Relaxed crystal structures

Mg3CdSe4 (I-42m), relaxed in r2SCAN+rVV10:
{"group": "I-42m", "cell": {"a": 5.967, "c": 11.923}, "sites": [["Cd", "2a", 0, 0, 0], ["Mg", "2b", 0, 0, 0.5], ["Mg", "4d", 0, 0.5, 0.25], ["Se", "8i", 0.2565, 0.2565, 0.1279]]}

CdZn2Be2S5 (C2), relaxed in r2SCAN+rVV10:
{"group": "C2", "cell": {"a": 11.889, "b": 5.281, "c": 8.38, "beta": 136.63}, "sites": [["Cd", "2a", 0, 0, 0], ["Be", "4c", 0.3969, 0.0017, 0.2018], ["Zn", "4c", 0.8076, 0.0053, 0.4014], ["S", "2b", 0, 0.7187, 0.5], ["S", "4c", 0.9045, 0.296, 0.6869], ["S", "4c", 0.2848, 0.2376, 0.9119]]}

MgCdBe2S4 (Pc), relaxed in r2SCAN+rVV10:
{"group": "Pn", "cell": {"a": 6.109, "b": 6.383, "c": 7.58, "beta": 90.06}, "sites": [["Cd", "2a", 0.988, 0.8384, 0.623], ["Mg", "2a", 0.4845, 0.6605, 0.3796], ["Be", "2a", -0.0119, 0.8205, 0.1268], ["Be", "2a", 0.4874, 0.6761, 0.8755], ["S", "2a", 0.3343, 0.7955, 0.1041], ["S", "2a", 0.8335, 0.689, 0.9045], ["S", "2a", 0.4003, 0.8567, 0.649], ["S", "2a", 0.8823, 0.6412, 0.3467]]}

CdZn2Be2S5 (C2), relaxed in r2SCAN:
{"group": "C2", "cell": {"a": 11.927, "b": 5.295, "c": 8.407, "beta": 136.57}, "sites": [["Cd", "2a", 0, 0, 0], ["Be", "4c", 0.397, 0.0008, 0.2019], ["Zn", "4c", 0.8074, 0.0051, 0.4011], ["S", "2b", 0, 0.7182, 0.5], ["S", "4c", 0.9045, 0.2953, 0.6869], ["S", "4c", 0.285, 0.2371, 0.9121]]}

CdZn2Be2S5 (P1), relaxed in r2SCAN+rVV10:
{"group": "P1", "cell": {"a": 6.452, "b": 6.385, "c": 5.282, "alpha": 65.62, "beta": 65.81, "gamma": 80.8}, "sites": [["Cd", "1a", 0, 0, 0], ["Zn", "1a", 0.2141, 0.4037, 0.1909], ["Zn", "1a", 0.4245, 0.7918, 0.3923], ["Be", "1a", 0.6137, 0.2057, 0.5855], ["Be", "1a", 0.7999, 0.5945, 0.8026], ["S", "1a", 0.0956, 0.6772, 0.4051], ["S", "1a", 0.8832, 0.334, 0.1591], ["S", "1a", 0.3465, 0.1079, 0.5243], ["S", "1a", 0.6917, 0.8955, 0.8994], ["S", "1a", 0.534, 0.4818, 0.7422]]}
